Relaxed point defects in Mg30CdZnO32 (P4/mmm)

Each is one defect in a periodic cell, named by the atoms that it adds and removes. Nearby atoms may have rearranged, and its site needn't be the most stable one. Unless it was free, the lattice is the bulk crystal's, which may come from another functional.

Mg in place of one O atom (Cd2Mg61O63Zn2, charge +2), loosely relaxed in r2SCAN:
128
Lattice="-8.4554 -8.4554 0 8.4554 -8.4554 0 0 -8.4554 8.4581" pbc="T T T"
Mg -2.122 -14.757 0.008
O 0.021 -14.755 0.02
Mg 2.183 -14.73 0.017
O -2.111 -12.678 0.004
O 2.123 -12.674 0.006
Mg 4.214 -12.7 0.008
Mg -6.3 -10.58 0.008
O -4.221 -10.569 0.004
O 4.221 -10.566 0.006
O -6.297 -8.437 0.019
O -4.216 -6.335 0.007
O 4.233 -6.349 0.013
O -2.108 -4.236 0.007
O 2.109 -4.225 0.014
O 6.4 -8.452 0.113
O 0.007 -2.059 0.114
Mg 7.58 -9.333 1.326
O -0.002 -8.459 1.955
O 2.111 -14.803 2.119
O -2.137 -14.741 2.141
Mg 0.009 -14.642 2.121
O -4.221 -12.678 2.084
Mg 2.123 -12.66 2.123
O 4.237 -12.675 2.085
Mg -2.12 -12.648 2.119
O 0.001 -12.649 2.093
O -6.281 -10.596 2.142
Mg -4.189 -10.578 2.119
O -2.106 -10.565 2.118
Mg -0.003 -10.579 2.077
O 2.102 -10.567 2.115
Mg 4.182 -10.581 2.123
O 6.358 -10.554 2.122
O -4.191 -8.456 2.092
Mg -2.121 -8.46 2.076
Mg 2.092 -8.46 2.079
Mg -6.184 -8.45 2.122
O 4.108 -8.442 2.097
O -2.109 -6.356 2.114
Mg -0.002 -6.366 2.079
O 2.105 -6.354 2.114
Mg -4.202 -6.335 2.123
Mg 4.148 -6.267 2.109
Mg -2.123 -4.275 2.124
O 0.015 -4.35 2.098
Mg 2.192 -4.311 2.109
Mg -2.525 -16.629 2.355
Mg -8.168 -10.984 2.357
Cd -0.002 -16.914 3.805
O 2.244 -16.918 4.228
Mg -6.328 -14.786 4.234
O -4.232 -14.808 4.224
Mg 2.136 -14.778 4.24
O 4.234 -14.809 4.231
Mg 6.318 -14.791 4.225
O -0.004 -14.671 4.229
O -6.349 -12.69 4.223
O -2.099 -12.667 4.243
Mg 0.009 -12.668 4.242
O 2.106 -12.679 4.231
Zn 4.226 -12.689 4.249
O 6.361 -12.688 4.227
O 0.001 -10.688 4.233
O -4.208 -10.558 4.242
Mg -2.125 -10.583 4.23
Mg 2.123 -10.596 4.226
O 4.225 -10.554 4.227
O -2.229 -8.458 4.231
Cd -0.008 -8.465 4.173
O 2.214 -8.458 4.239
Mg -4.209 -8.45 4.242
O 0 -6.242 4.238
Mg -0.005 -21.199 4.314
O 0.027 -19.193 4.27
Mg -4.288 -16.92 4.314
O -2.28 -16.888 4.27
Mg -2.124 -14.722 4.29
Zn -4.218 -12.677 4.257
Mg -6.264 -10.582 4.291
Mg 6.32 -10.594 4.261
Mg -0.004 -23.183 6.304
O -2.117 -19.03 6.335
Mg 0.004 -19.01 6.334
O 2.129 -19.03 6.343
Mg 4.212 -19.02 6.336
Mg -6.27 -16.917 6.305
Mg -2.097 -16.91 6.333
O -0.002 -16.915 6.344
Mg 2.094 -16.907 6.322
Mg 6.325 -16.906 6.334
O -2.117 -14.785 6.342
Mg 0.006 -14.819 6.322
O 2.12 -14.793 6.334
Mg 4.226 -14.796 6.348
Mg -2.106 -12.701 6.337
Mg 2.117 -12.687 6.348
Mg 0.008 -10.589 6.334
Mg -2.122 -21.131 6.356
O 0.004 -21.143 6.372
Mg 2.124 -21.132 6.354
Mg -4.217 -19.036 6.356
O -4.23 -16.91 6.372
O 4.251 -16.912 6.382
O -6.348 -14.805 6.356
Mg -4.218 -14.79 6.355
O 6.356 -14.81 6.36
O -4.22 -12.679 6.391
O 0.001 -12.663 6.382
O 4.229 -12.685 6.386
O -2.104 -10.561 6.357
O 2.104 -10.558 6.36
O 0.004 -8.455 6.38
Mg -8.191 -16.649 8.182
Mg -2.248 -10.705 8.348
Mg 0.003 -21.101 8.447
Mg -2.106 -19.018 8.445
O 0.002 -19.032 8.433
Mg 2.104 -19.019 8.446
Mg -4.188 -16.91 8.446
O -2.12 -16.911 8.431
Mg -0.004 -16.917 8.398
O 2.11 -16.913 8.429
Mg 4.171 -16.906 8.447
Mg -2.106 -14.809 8.445
O 0 -14.802 8.429
Mg 2.101 -14.813 8.431
Mg 0.007 -12.741 8.447
Mg -4.218 -21.131 8.452

Mg in place of one O atom (Cd2Mg61O63Zn2, charge +4), loosely relaxed in r2SCAN:
128
Lattice="-8.4554 -8.4554 0 8.4554 -8.4554 0 0 -8.4554 8.4581" pbc="T T T"
O -2.288 -12.691 0.025
O 0.052 -10.711 0.016
O 4.226 -10.598 0.045
Mg -4.21 -8.487 0.007
O -2.13 -8.475 0.008
Mg -0.016 -8.446 0.008
Mg 4.225 -8.447 0.018
O 6.349 -8.417 0.005
Mg -2.065 -6.366 0.027
O 0.004 -6.355 0.003
O -4.24 -6.311 0.034
Mg 2.087 -6.34 0.003
Mg -3.948 -4.227 0.049
O -2.011 -4.235 0.049
Mg 0.022 -4.241 0.01
Mg -2.065 -2.108 0.032
O 0.009 -2.13 0.001
Mg 0.003 -0.111 0.001
Mg 2.147 -10.385 0.074
Mg -6.227 -6.58 0.095
Mg -0.459 -12.586 0.244
O 0.016 -16.842 1.963
O -4.251 -12.685 2.017
O 4.157 -12.687 2.03
O -0.001 -8.49 1.998
Mg 2.069 -4.242 2.05
O -2.093 -14.765 2.082
Mg 0.038 -14.752 2.126
O 2.136 -14.774 2.124
Mg -2.153 -12.684 2.141
O 0.017 -12.661 2.14
O -6.359 -10.557 2.082
Mg -4.26 -10.566 2.069
O -2.135 -10.596 2.128
O 2.113 -10.614 2.099
Mg 4.242 -10.562 2.14
O 6.347 -10.553 2.127
Mg -6.329 -8.49 2.124
O -4.249 -8.482 2.118
Mg -2.145 -8.469 2.116
Mg 2.12 -8.429 2.118
O 4.213 -8.439 2.107
Mg 6.323 -8.437 2.102
O -2.126 -6.362 2.132
O 2.095 -6.362 2.099
Mg 4.188 -6.357 2.079
Mg -0.019 -6.33 2.092
Mg -2.081 -4.235 2.136
O -0.02 -4.237 2.089
Mg -0.015 -2.155 2.088
Mg 4.244 -14.808 2.154
Mg 0.001 -10.567 2.152
Mg 2.125 -12.684 2.353
Zn -3.963 -12.699 3.93
O -6.447 -12.684 4.029
Mg -6.388 -10.606 4.09
Mg 2.084 -6.317 4.147
O 0 -19.142 4.246
Mg -4.235 -16.894 4.236
O -2.246 -16.884 4.226
Cd -0.021 -16.914 4.224
Mg -2.083 -14.798 4.244
O 4.205 -14.832 4.245
Mg 6.283 -14.791 4.223
O 0.028 -14.687 4.231
O -2.03 -12.686 4.227
O 6.292 -12.686 4.204
Mg 8.403 -12.687 4.199
O 0.018 -10.676 4.249
Mg 6.294 -10.578 4.227
O 4.205 -10.544 4.229
Cd -0.024 -8.457 4.241
O -0.024 -6.232 4.247
O 2.22 -16.996 4.281
Mg 4.209 -16.941 4.256
Mg 2.135 -14.793 4.267
O -4.243 -14.689 4.254
Mg 0.02 -12.681 4.276
O 2.106 -12.682 4.296
Zn 4.22 -12.68 4.265
O -4.302 -10.718 4.321
Mg -2.102 -10.58 4.264
Mg 2.135 -10.571 4.267
O -2.261 -8.492 4.251
O 2.224 -8.4 4.261
Mg -5.562 -12.662 5.629
O -0.271 -21.136 6.321
Mg -0.085 -19.084 6.35
O 2.101 -14.801 6.343
Mg 4.188 -14.802 6.344
Mg 8.317 -14.784 6.299
Mg 6.212 -12.676 6.314
O 2.102 -10.556 6.343
Mg 4.198 -10.559 6.338
O -2.163 -19.006 6.352
O 4.181 -16.985 6.384
O -4.252 -16.859 6.371
Mg -2.13 -16.92 6.359
Mg 6.307 -16.913 6.375
Mg 2.123 -16.815 6.37
Mg -4.115 -14.802 6.392
O -2.06 -14.833 6.352
Mg 0.014 -14.787 6.377
O 6.286 -14.821 6.372
O -6.253 -14.44 6.399
Mg -2.006 -12.695 6.372
O 0.02 -12.688 6.369
Mg 2.102 -12.684 6.365
O 4.183 -12.684 6.377
Mg -4.117 -10.588 6.439
Mg 0.018 -10.598 6.371
O -2.064 -10.544 6.367
Mg 2.138 -8.506 6.352
O 0.054 -17.005 6.476
O -3.967 -12.7 6.525
O 0.04 -8.352 6.499
O 2.114 -19.606 6.63
Mg 1.309 -21.367 7.223
O 0.349 -22.801 8.395
O -4.261 -19.011 8.447
O -6.33 -16.942 8.446
O 2.12 -16.903 8.448
O 4.167 -14.817 8.45
Mg 4.154 -12.679 8.435
Mg 2.109 -10.583 8.449
Mg -2.221 -18.986 8.45
Mg 6.169 -14.804 8.453
O 2.099 -12.685 8.454

Mg in place of one O atom (Cd2Mg61O63Zn2, charge -2, atomic moments summing to 0.9 μB), loosely relaxed in r2SCAN:
128
Lattice="-8.4554 -8.4554 0 8.4554 -8.4554 0 0 -8.4554 8.4581" pbc="T T T"
Mg -2.102 -14.809 0.024
Mg 2.108 -14.803 0.02
Mg -6.351 -10.561 0.023
Mg 6.357 -10.554 0.028
Mg 0.001 -8.457 0.026
O 0.001 -8.456 1.991
O -2.231 -14.685 2.104
O 2.229 -14.684 2.103
Mg 0.007 -14.545 2.119
O -4.227 -12.684 2.057
Mg -2.146 -12.658 2.107
Mg 2.15 -12.657 2.108
O 4.228 -12.684 2.057
O 0.001 -12.592 2.075
O -6.229 -10.688 2.102
O 6.227 -10.686 2.104
Mg -4.201 -10.604 2.107
O -2.102 -10.56 2.112
Mg 0.001 -10.577 2.079
O 2.104 -10.56 2.113
Mg 4.202 -10.604 2.107
O -4.133 -8.456 2.073
Mg -2.12 -8.457 2.079
Mg 2.12 -8.457 2.079
O 4.131 -8.456 2.076
Mg -6.084 -8.447 2.12
Mg 6.078 -8.444 2.115
O -2.102 -6.354 2.112
O 2.103 -6.355 2.113
Mg -4.199 -6.308 2.107
Mg 0.001 -6.338 2.079
Mg 4.199 -6.307 2.107
Mg -2.147 -4.256 2.107
O 0.002 -4.328 2.075
Mg 2.152 -4.259 2.108
Mg 0.011 -2.385 2.115
Mg -0.008 -16.93 2.215
Mg -2.084 -18.998 4.184
Mg 2.091 -18.999 4.188
Mg -6.317 -14.775 4.233
O -4.261 -14.794 4.226
Mg -2.089 -14.82 4.189
Mg 2.094 -14.82 4.191
O 4.264 -14.792 4.225
Mg 6.32 -14.775 4.232
O -6.336 -12.718 4.225
Zn -4.225 -12.683 4.224
O -2.115 -12.65 4.226
O 2.121 -12.65 4.226
Zn 4.234 -12.682 4.223
O 6.341 -12.718 4.225
O 0.002 -10.664 4.226
O -4.192 -10.574 4.226
Mg -2.135 -10.594 4.232
Mg 2.138 -10.594 4.233
O 4.195 -10.573 4.226
O -2.205 -8.457 4.225
Cd 0.002 -8.457 4.218
O 2.209 -8.457 4.228
O 0.002 -6.25 4.227
O 0.003 -19.333 4.276
O -2.417 -16.909 4.276
O 2.425 -16.909 4.277
O 0.002 -14.492 4.28
Mg 0.002 -12.611 4.254
Mg -4.152 -8.456 4.255
Mg 4.157 -8.457 4.255
Mg 0.002 -4.302 4.256
Cd 0.012 -16.904 4.49
Mg 0.002 -19.072 6.338
O -2.116 -19.029 6.338
O 2.119 -19.029 6.339
Mg -2.159 -16.912 6.34
Mg 2.163 -16.912 6.34
O -6.339 -14.798 6.326
Mg -4.223 -14.791 6.333
O -2.116 -14.794 6.339
O 2.119 -14.793 6.34
Mg 4.227 -14.793 6.334
O 6.345 -14.799 6.325
Mg 0.001 -14.75 6.341
Mg -6.334 -12.68 6.333
Mg -2.118 -12.685 6.334
Mg 2.121 -12.686 6.334
Mg 6.338 -12.681 6.332
Mg -4.228 -10.574 6.335
O -2.11 -10.569 6.326
O 2.115 -10.569 6.326
Mg 4.233 -10.576 6.333
Mg 0.002 -23.215 6.36
O 0.002 -21.154 6.364
Mg -6.302 -16.911 6.362
O -4.241 -16.912 6.365
O 4.245 -16.912 6.364
Mg 6.306 -16.912 6.363
O -4.225 -12.683 6.378
O 0.002 -12.668 6.364
O 4.23 -12.684 6.377
Mg 0.002 -10.607 6.364
O 0.003 -8.456 6.418
O -0.001 -16.912 6.591
Mg 0.007 -8.443 8.334
O 0.004 -23.137 8.378
O -2.119 -21.119 8.443
Mg 0.001 -21.111 8.425
O 2.123 -21.117 8.443
O -4.205 -19.033 8.442
Mg -2.113 -19.026 8.434
Mg 2.115 -19.026 8.434
O 4.206 -19.032 8.444
O -6.226 -16.91 8.382
Mg -4.197 -16.912 8.425
Mg 4.197 -16.912 8.424
O 6.222 -16.909 8.38
O -4.204 -14.79 8.443
Mg -2.113 -14.798 8.434
Mg 2.115 -14.798 8.434
O 4.205 -14.79 8.443
Mg -4.225 -12.682 8.444
O -2.119 -12.706 8.443
Mg 0.002 -12.716 8.423
O 2.123 -12.707 8.443
Mg 4.229 -12.684 8.443
O 0.004 -10.69 8.382
O 0.001 -19.041 8.455
O -2.127 -16.912 8.456
O 2.128 -16.912 8.455
O 0.001 -14.785 8.455

Mg in place of one O atom (Cd2Mg61O63Zn2, charge +3, atomic moments summing to 0.5 μB), loosely relaxed in r2SCAN:
128
Lattice="-8.4554 -8.4554 0 8.4554 -8.4554 0 0 -8.4554 8.4581" pbc="T T T"
Mg -2.118 -14.753 0.006
O 0.021 -14.773 0.035
Mg 2.179 -14.734 0.014
O -2.109 -12.681 0.003
O 2.122 -12.677 0.005
Mg 4.215 -12.698 0.006
Mg -6.295 -10.576 0.006
O -4.224 -10.567 0.003
O 4.228 -10.56 0.01
O -6.315 -8.437 0.035
O 4.237 -6.352 0.017
O -4.219 -6.336 0.005
O -2.103 -4.23 0.011
O 2.106 -4.221 0.016
O 6.432 -8.44 0.158
O 0.019 -2.028 0.157
Mg 7.601 -9.314 1.362
O -0.006 -8.463 1.949
O -2.105 -14.764 2.144
O 2.088 -14.825 2.122
Mg 0.014 -14.595 2.121
O -4.223 -12.681 2.084
Mg 2.122 -12.651 2.119
O 4.238 -12.675 2.086
Mg -2.12 -12.643 2.117
O 0 -12.635 2.092
O -6.306 -10.562 2.144
Mg -4.185 -10.578 2.116
O -2.108 -10.566 2.113
Mg -0.004 -10.577 2.075
O 2.1 -10.568 2.113
Mg 4.17 -10.582 2.122
O 6.391 -10.522 2.14
O -4.178 -8.457 2.092
Mg -2.119 -8.461 2.075
Mg 2.079 -8.463 2.079
Mg -6.137 -8.444 2.122
O 4.082 -8.449 2.091
O -2.11 -6.357 2.113
Mg -0.005 -6.379 2.078
O 2.101 -6.357 2.111
Mg -4.194 -6.336 2.12
Mg 4.133 -6.267 2.107
O 0.008 -4.377 2.092
Mg -2.125 -4.287 2.123
Mg 2.191 -4.325 2.106
Mg -2.571 -16.632 2.32
Mg -8.173 -11.031 2.323
Cd 0.002 -16.911 4.088
O 0.024 -19.165 4.227
O -2.251 -16.89 4.225
O 2.23 -16.918 4.204
Mg -6.333 -14.791 4.23
O -4.228 -14.814 4.216
Mg 2.149 -14.764 4.238
O 4.232 -14.812 4.229
Mg 6.319 -14.794 4.222
O -0.004 -14.683 4.204
O -6.356 -12.686 4.215
O -2.097 -12.668 4.24
Mg 0.008 -12.659 4.239
O 2.102 -12.682 4.227
Zn 4.224 -12.691 4.249
O 6.364 -12.686 4.224
O -0.001 -10.685 4.228
O -4.21 -10.555 4.239
Mg -2.123 -10.582 4.223
Mg 2.119 -10.594 4.223
O 4.227 -10.55 4.223
Mg -4.201 -8.451 4.239
O -2.228 -8.459 4.228
Cd -0.007 -8.465 4.157
O 2.214 -8.46 4.237
O -0.001 -6.244 4.235
Mg -0.007 -21.204 4.305
Mg -4.29 -16.921 4.305
Mg -2.134 -14.714 4.281
Zn -4.217 -12.676 4.257
Mg -6.255 -10.593 4.282
Mg 6.305 -10.608 4.254
Mg -0.004 -23.184 6.292
O -2.112 -19.025 6.322
O 2.125 -19.026 6.335
Mg 4.218 -19.023 6.337
Mg -6.27 -16.917 6.293
Mg 2.117 -16.908 6.346
O -2.113 -14.788 6.335
Mg 0.005 -14.797 6.345
O 2.116 -14.797 6.329
Mg 4.23 -14.794 6.348
Mg -2.109 -12.695 6.337
Mg 2.12 -12.684 6.347
Mg 0.009 -10.589 6.313
Mg -2.13 -8.448 6.312
Mg -2.125 -21.133 6.355
O 0.004 -21.138 6.363
Mg -4.22 -19.039 6.354
Mg 0.004 -19.03 6.353
O -4.225 -16.91 6.363
Mg -2.116 -16.909 6.352
O -0.002 -16.915 6.362
O 4.25 -16.913 6.381
O -6.35 -14.807 6.355
Mg -4.221 -14.788 6.352
O 6.358 -14.812 6.364
Mg -6.329 -12.679 6.352
O -4.22 -12.679 6.387
O 0.001 -12.664 6.38
O 4.229 -12.685 6.384
O -2.097 -10.554 6.363
O 2.102 -10.555 6.363
O -0.004 -8.462 6.356
Mg -8.203 -16.66 8.142
Mg 0.004 -21.1 8.446
Mg -2.107 -19.02 8.444
O -0.001 -19.034 8.43
Mg 2.1 -19.021 8.448
Mg -4.187 -16.909 8.446
O -2.121 -16.914 8.429
Mg -0.006 -16.919 8.405
O 2.108 -16.915 8.428
Mg 4.159 -16.906 8.446
Mg -2.108 -14.813 8.448
O -0.002 -14.806 8.427
Mg 2.098 -14.815 8.433
Mg 0.007 -12.754 8.446
Mg -2.238 -10.696 8.357
Mg -4.217 -21.13 8.45

Mg in place of one O atom (Cd2Mg61O63Zn2, charge +1, atomic moments summing to 0.5 μB), loosely relaxed in r2SCAN:
128
Lattice="-8.4554 -8.4554 0 8.4554 -8.4554 0 0 -8.4554 8.4581" pbc="T T T"
Mg -2.121 -14.78 0.013
Mg 2.233 -14.679 0.012
Mg -4.222 -12.681 0
O -2.121 -12.678 0.008
O 2.139 -12.652 0.005
Mg 4.228 -12.684 0.007
Mg -6.321 -10.579 0.013
O -4.221 -10.577 0.007
O 4.21 -10.577 0.009
O -4.195 -6.319 0.005
O 4.223 -6.343 0.013
O -2.119 -4.246 0.01
O 2.115 -4.234 0.012
O 6.272 -8.481 0.099
O -0.016 -2.182 0.096
Mg 7.678 -9.242 1.217
O -0.006 -8.463 1.967
O -2.143 -14.772 2.135
O 2.132 -14.783 2.105
Mg 0.013 -14.697 2.084
O -4.224 -12.683 2.087
Mg -2.12 -12.665 2.119
O -0.001 -12.664 2.094
Mg 2.118 -12.661 2.126
O 4.24 -12.673 2.087
O -6.31 -10.601 2.135
Mg -4.206 -10.578 2.12
O -2.11 -10.567 2.121
Mg -0.007 -10.588 2.088
O 2.096 -10.567 2.122
Mg 4.183 -10.581 2.124
O 6.375 -10.53 2.087
O -4.205 -8.459 2.095
Mg -2.13 -8.464 2.087
Mg 2.092 -8.46 2.088
Mg -6.238 -8.446 2.092
O 4.108 -8.447 2.118
O -2.109 -6.36 2.122
Mg -0.003 -6.365 2.087
O 2.102 -6.355 2.119
Mg -4.203 -6.339 2.127
Mg 4.162 -6.286 2.113
Mg -2.124 -4.272 2.124
O 0.009 -4.346 2.119
Mg 2.174 -4.297 2.113
Mg -2.487 -16.718 2.355
Mg -8.252 -10.943 2.371
Cd -0.026 -16.943 3.763
O 2.25 -16.912 4.236
Mg 4.237 -16.91 4.243
Mg -6.324 -14.783 4.235
O -4.238 -14.803 4.228
Mg 2.121 -14.793 4.234
O 4.23 -14.809 4.232
Mg 6.308 -14.794 4.232
O 0.001 -14.67 4.231
O -6.344 -12.697 4.227
O -2.103 -12.677 4.239
Mg 0.004 -12.679 4.24
O 2.105 -12.684 4.231
O 6.352 -12.689 4.226
O -0.004 -10.693 4.241
O -4.217 -10.562 4.239
Mg -2.131 -10.589 4.236
Mg 2.119 -10.605 4.232
O 4.224 -10.562 4.226
O -2.234 -8.461 4.24
Cd -0.014 -8.473 4.198
O 2.212 -8.461 4.244
O -0.003 -6.246 4.241
Mg -0.004 -21.203 4.309
O 0.032 -19.244 4.317
Mg -2.117 -19.031 4.256
Mg -4.288 -16.918 4.305
O -2.324 -16.881 4.305
Mg -2.116 -14.751 4.277
Zn -4.221 -12.681 4.254
Zn 4.225 -12.691 4.251
Mg -6.29 -10.575 4.282
Mg -0.015 -23.151 6.295
Mg 2.124 -21.119 6.347
O -2.12 -19.031 6.343
Mg 0.003 -19.01 6.334
O 2.13 -19.025 6.347
Mg 4.212 -19.019 6.338
Mg -6.24 -16.928 6.298
Mg -2.096 -16.91 6.332
Mg 2.09 -16.906 6.318
Mg -4.207 -14.79 6.346
O -2.113 -14.784 6.346
Mg 0.006 -14.825 6.317
O 2.118 -14.793 6.338
Mg 4.221 -14.801 6.35
Mg -2.105 -12.702 6.337
Mg 2.113 -12.692 6.349
Mg -2.124 -21.126 6.359
O 0.002 -21.129 6.366
Mg -4.213 -19.038 6.357
O -4.215 -16.912 6.366
O -0.004 -16.917 6.362
O 4.237 -16.914 6.378
Mg 6.322 -16.91 6.377
O -6.341 -14.8 6.353
O 6.348 -14.806 6.357
O -4.219 -12.679 6.39
O 0 -12.677 6.376
O 4.227 -12.687 6.387
O -2.111 -10.569 6.358
Mg 0.003 -10.591 6.378
O 2.109 -10.566 6.356
O 0.005 -8.452 6.411
Mg -8.028 -16.476 8.167
O 0.034 -23.085 8.399
Mg 0.002 -21.079 8.442
O -0.001 -19.026 8.442
Mg 2.108 -19.017 8.449
O -6.182 -16.883 8.408
Mg -4.169 -16.911 8.444
O -2.115 -16.914 8.441
Mg -0.002 -16.914 8.404
O 2.112 -16.914 8.44
Mg -2.103 -14.806 8.449
O -0.001 -14.8 8.44
Mg 2.102 -14.81 8.436
Mg -2.241 -10.696 8.376
Mg -2.113 -19.026 8.45
Mg 4.179 -16.909 8.453
Mg 0.004 -12.731 8.455

Mg in place of one O atom (Cd2Mg61O63Zn2, charge -1, atomic moments summing to 0.4 μB), loosely relaxed in r2SCAN:
128
Lattice="-8.4554 -8.4554 0 8.4554 -8.4554 0 0 -8.4554 8.4581" pbc="T T T"
Mg -2.115 -14.789 0.001
Mg 2.108 -14.804 0.01
Mg -6.332 -10.573 0.002
Mg 6.359 -10.552 0.009
Mg -0.002 -8.46 0.038
O -0.002 -8.46 1.997
O 2.131 -14.783 2.106
O -2.237 -14.682 2.096
Mg -0.049 -14.57 2.118
O -4.225 -12.682 2.055
Mg 2.13 -12.67 2.109
O 4.233 -12.68 2.06
Mg -2.15 -12.65 2.106
O -0.006 -12.609 2.075
O -6.226 -10.694 2.095
Mg -4.192 -10.609 2.106
O -2.104 -10.562 2.112
Mg -0.001 -10.583 2.082
O 2.105 -10.565 2.114
Mg 4.212 -10.586 2.107
O 6.35 -10.564 2.101
Mg -6.107 -8.503 2.121
O -4.15 -8.464 2.074
Mg -2.125 -8.459 2.082
Mg 2.111 -8.458 2.083
O 4.112 -8.447 2.069
Mg 6.02 -8.352 2.072
O -2.107 -6.353 2.113
O 2.104 -6.355 2.114
Mg -4.212 -6.327 2.109
Mg 0 -6.348 2.083
Mg 4.182 -6.291 2.106
O 0.01 -4.349 2.068
Mg 2.168 -4.277 2.106
Mg -2.128 -4.247 2.107
Mg 0.103 -2.444 2.073
Mg -0.107 -17.029 2.289
O 0.002 -19.302 4.209
Mg -2.082 -18.996 4.192
O -2.386 -16.91 4.213
Mg -6.319 -14.778 4.236
O -4.255 -14.794 4.228
Mg -2.101 -14.802 4.199
Mg 2.104 -14.81 4.203
O 4.254 -14.79 4.216
Mg 6.322 -14.772 4.225
O -6.336 -12.713 4.227
Zn -4.222 -12.68 4.234
O -2.116 -12.651 4.229
O 2.123 -12.66 4.215
Zn 4.237 -12.679 4.221
O 6.346 -12.7 4.211
O 0.004 -10.665 4.228
Mg -6.347 -10.556 4.198
O -4.193 -10.575 4.228
Mg -2.132 -10.591 4.233
Mg 2.142 -10.592 4.225
O 4.214 -10.568 4.211
O -2.206 -8.455 4.227
Cd 0.003 -8.456 4.224
O 2.214 -8.457 4.232
O 0.002 -6.246 4.231
O 2.42 -16.914 4.258
O -0.002 -14.496 4.258
Mg 0 -12.611 4.25
Mg -4.152 -8.459 4.251
Mg 4.167 -8.452 4.25
Mg 0.006 -4.293 4.251
Cd 0.063 -16.851 4.547
Mg 0.005 -19.068 6.341
O -2.108 -19.021 6.324
O 2.119 -19.03 6.34
Mg -2.155 -16.909 6.342
O -6.342 -14.8 6.334
Mg -4.225 -14.789 6.337
O -2.117 -14.794 6.34
O 2.116 -14.797 6.334
Mg 4.227 -14.789 6.329
O 6.345 -14.793 6.324
Mg -6.332 -12.682 6.337
Mg -2.119 -12.681 6.337
Mg 2.125 -12.686 6.329
Mg 6.339 -12.675 6.326
Mg -4.224 -10.576 6.337
O -2.107 -10.565 6.333
O 2.12 -10.569 6.325
Mg 4.238 -10.575 6.326
Mg 0.001 -23.216 6.36
O 0.003 -21.148 6.359
Mg -6.304 -16.912 6.361
O -4.235 -16.91 6.36
Mg 2.176 -16.916 6.356
O 4.247 -16.911 6.364
Mg 6.31 -16.908 6.361
Mg -0.002 -14.737 6.357
O -4.225 -12.683 6.386
O 0.002 -12.666 6.364
O 4.233 -12.681 6.367
Mg 0.006 -10.603 6.362
O 0.003 -8.456 6.431
O -0.003 -16.917 6.611
Mg 0.011 -8.438 8.347
O 0.003 -23.165 8.408
O -2.118 -21.119 8.436
Mg 0 -21.113 8.43
O -4.206 -19.031 8.436
Mg -2.11 -19.023 8.433
Mg 2.113 -19.029 8.447
O -6.254 -16.91 8.412
Mg -4.2 -16.913 8.43
Mg 4.189 -16.909 8.417
O 6.236 -16.902 8.401
Mg -2.116 -14.8 8.446
Mg 2.113 -14.8 8.434
O 4.207 -14.789 8.438
Mg -4.225 -12.682 8.449
Mg 0.004 -12.725 8.417
O 2.124 -12.706 8.438
Mg 4.231 -12.682 8.435
O 0.01 -10.677 8.403
O 2.122 -21.131 8.455
O 0.001 -19.045 8.457
O 4.22 -19.03 8.457
O -2.132 -16.912 8.457
O 2.128 -16.914 8.455
O -4.218 -14.791 8.455
O -0.001 -14.786 8.455
O -2.117 -12.692 8.456
